Relaxed surfaces of ThLiPbSb (P4/nmm)

Miller indices refer to the conventional cell with roughly a = 4.4 Å, c = 10.9 Å. A slab's termination, or an adsorbate's site, needn't be the most stable one. Unless it was free, the lattice is the bulk crystal's, which may come from another functional.

A (102) slab (6 Li, 6 Pb, 6 Sb and 6 Th atoms), relaxed in RPBE:
24
Lattice="4.4264 0 0 0 14.1976 0 0 0 24.2713" pbc="T T F"
Pb 1.107 4.951 7.455
Li 1.107 11.95 7.844
Th 1.107 1.599 8.207
Sb 1.107 9.299 8.561
Sb 3.32 13.556 8.859
Pb 3.32 3.811 9.378
Th 3.32 7.123 9.427
Li 3.32 10.662 9.541
Li 1.107 9.36 11.327
Th 1.107 12.997 11.315
Pb 1.107 2.327 11.351
Sb 1.107 6.491 11.778
Sb 3.32 10.864 12.493
Pb 3.32 0.831 12.92
Li 3.32 7.995 12.945
Th 3.32 4.358 12.956
Li 1.107 6.693 14.73
Th 1.107 10.232 14.844
Pb 1.107 13.544 14.894
Sb 1.107 3.798 15.412
Sb 3.32 8.056 15.71
Th 3.32 1.558 16.064
Li 3.32 5.405 16.427
Pb 3.32 12.404 16.816

A (102) slab with N added as an adsorbate (12 Li, 1 N, 12 Pb, 12 Sb and 12 Th atoms), relaxed in RPBE with the first 32 atoms held:
49
Lattice="8.8529 0 0 0 14.1976 0 0 0 24.2713" pbc="T T F"
Pb 1.107 4.951 6.205
Pb 5.533 4.951 6.205
Li 1.107 11.95 6.594
Li 5.533 11.95 6.594
Th 1.107 1.599 6.957
Th 5.533 1.599 6.957
Sb 1.107 9.299 7.311
Sb 5.533 9.299 7.311
Sb 3.32 13.556 7.609
Sb 7.746 13.556 7.609
Pb 3.32 3.811 8.128
Pb 7.746 3.811 8.128
Th 3.32 7.123 8.177
Th 7.746 7.123 8.177
Li 3.32 10.662 8.291
Li 7.746 10.662 8.291
Pb 1.107 2.327 10.101
Pb 5.533 2.327 10.101
Li 1.107 9.36 10.077
Li 5.533 9.36 10.077
Th 1.107 12.997 10.065
Th 5.533 12.997 10.065
Sb 1.107 6.491 10.528
Sb 5.533 6.491 10.528
Sb 3.32 10.864 11.243
Sb 7.746 10.864 11.243
Pb 3.32 0.831 11.67
Pb 7.746 0.831 11.67
Th 3.32 4.358 11.706
Th 7.746 4.358 11.706
Li 3.32 7.995 11.695
Li 7.746 7.995 11.695
Li 5.533 6.664 13.526
Li 1.107 6.769 13.473
Pb 1.106 13.491 13.479
Th 1.107 10.211 13.562
Th 5.533 10.232 13.555
Pb 5.533 13.653 13.715
Sb 1.107 4.039 13.987
Sb 5.533 3.775 14.171
Sb 3.331 8.097 14.469
Sb 7.735 8.097 14.469
Th 2.939 1.608 15.159
Th 8.127 1.608 15.159
Li 3.364 5.429 15.153
Li 7.702 5.429 15.153
Pb 3.323 12.298 15.511
Pb 7.742 12.298 15.511
N 1.107 1.559 16.168

A (102) slab (12 Li, 12 Pb, 12 Sb and 12 Th atoms), relaxed in RPBE with the first 32 atoms held:
48
Lattice="8.8529 0 0 0 14.1976 0 0 0 24.2713" pbc="T T F"
Pb 1.107 4.951 6.205
Pb 5.533 4.951 6.205
Li 1.107 11.95 6.594
Li 5.533 11.95 6.594
Th 1.107 1.599 6.957
Th 5.533 1.599 6.957
Sb 1.107 9.299 7.311
Sb 5.533 9.299 7.311
Sb 3.32 13.556 7.609
Sb 7.746 13.556 7.609
Pb 3.32 3.811 8.128
Pb 7.746 3.811 8.128
Th 3.32 7.123 8.177
Th 7.746 7.123 8.177
Li 3.32 10.662 8.291
Li 7.746 10.662 8.291
Pb 1.107 2.327 10.101
Pb 5.533 2.327 10.101
Li 1.107 9.36 10.077
Li 5.533 9.36 10.077
Th 1.107 12.997 10.065
Th 5.533 12.997 10.065
Sb 1.107 6.491 10.528
Sb 5.533 6.491 10.528
Sb 3.32 10.864 11.243
Sb 7.746 10.864 11.243
Pb 3.32 0.831 11.67
Pb 7.746 0.831 11.67
Th 3.32 4.358 11.706
Th 7.746 4.358 11.706
Li 3.32 7.995 11.695
Li 7.746 7.995 11.695
Li 1.107 6.695 13.478
Li 5.533 6.695 13.478
Th 1.107 10.235 13.593
Th 5.533 10.235 13.593
Pb 1.107 13.553 13.628
Pb 5.533 13.553 13.629
Sb 1.107 3.802 14.161
Sb 5.533 3.802 14.16
Sb 3.32 8.06 14.458
Sb 7.746 8.06 14.458
Th 3.32 1.563 14.812
Th 7.746 1.563 14.812
Li 3.32 5.409 15.171
Li 7.746 5.409 15.171
Pb 3.319 12.418 15.566
Pb 7.747 12.418 15.566
